Relaxed surfaces of Po2S11W12Se11 (P3)

Miller indices refer to the conventional cell with roughly a = 5.7 Å, c = 26.5 Å. A slab's termination, or an adsorbate's site, needn't be the most stable one. Unless it was free, the lattice is the bulk crystal's, which may come from another functional.

A (0001) slab (2 Po, 11 S, 11 Se and 12 W atoms), relaxed in r2SCAN+D4 with the first 18 atoms held:
36
Lattice="5.6486 0 0 -2.8243 4.8919 0 0 0 38.0122" pbc="T T F"
S 0 0 13.712
S 2.824 1.631 13.712
S 0 3.261 13.712
W 1.883 0 15.231
W -0.941 1.631 15.231
W 1.883 3.261 15.231
Se 0 0 16.919
Se 2.824 1.631 16.919
Se 0 3.261 16.919
Se 1.881 0 20.226
Se -0.941 1.629 20.226
Se 1.884 3.263 20.226
W 0 0 21.919
W 2.824 1.631 21.913
W 0 3.261 21.912
S 1.89 0 23.434
S -0.945 1.636 23.434
S 1.879 3.256 23.434
Se 1.883 0 7.367
Se -0.942 1.63 7.367
Se 1.883 3.261 7.367
W 0 0 9.056
W 2.824 1.631 9.056
W 0 3.261 9.055
S 1.883 0 10.575
S -0.942 1.63 10.575
S 1.883 3.261 10.575
Po 0 0 26.531
S 2.824 1.631 27.046
S 0 3.261 27.084
W 1.929 0.01 28.568
W 4.675 1.666 28.568
W 1.869 3.216 28.568
Se 0 0 30.171
Se 2.824 1.631 30.274
Po 0 3.261 30.659

A (0001) slab (2 Po, 11 S, 11 Se and 12 W atoms), relaxed in r2SCAN+D4 with the first 18 atoms held:
36
Lattice="5.6486 0 0 -2.8243 4.8919 0 0 0 37.924" pbc="T T F"
Po 0 0 13.669
S 2.824 1.631 14.187
S 0 3.261 14.23
W 1.924 0.014 15.71
W 4.674 1.659 15.71
W 1.875 3.218 15.71
Se 0 0 17.323
Se 2.824 1.631 17.422
Po 0 3.261 17.786
Se 1.878 0.007 21.005
Se 4.704 1.623 21.005
Se 1.891 3.262 21.005
W 0 0 22.697
W 2.824 1.631 22.697
W 0 3.261 22.687
S -0.94 1.633 24.212
S 1.88 3.261 24.212
S -0.94 4.89 24.212
Se 1.881 0 7.366
Se -0.94 1.629 7.366
Se 1.884 3.263 7.366
W 0 0 9.058
W 2.824 1.631 9.052
W 0 3.261 9.051
S 1.89 0 10.574
S -0.945 1.636 10.574
S 1.879 3.256 10.574
S 0 0 27.351
S 2.824 1.631 27.351
S 0 3.261 27.351
W 1.883 0 28.87
W -0.941 1.631 28.87
W 1.883 3.261 28.87
Se 0 0 30.558
Se 2.824 1.631 30.558
Se 0 3.261 30.558
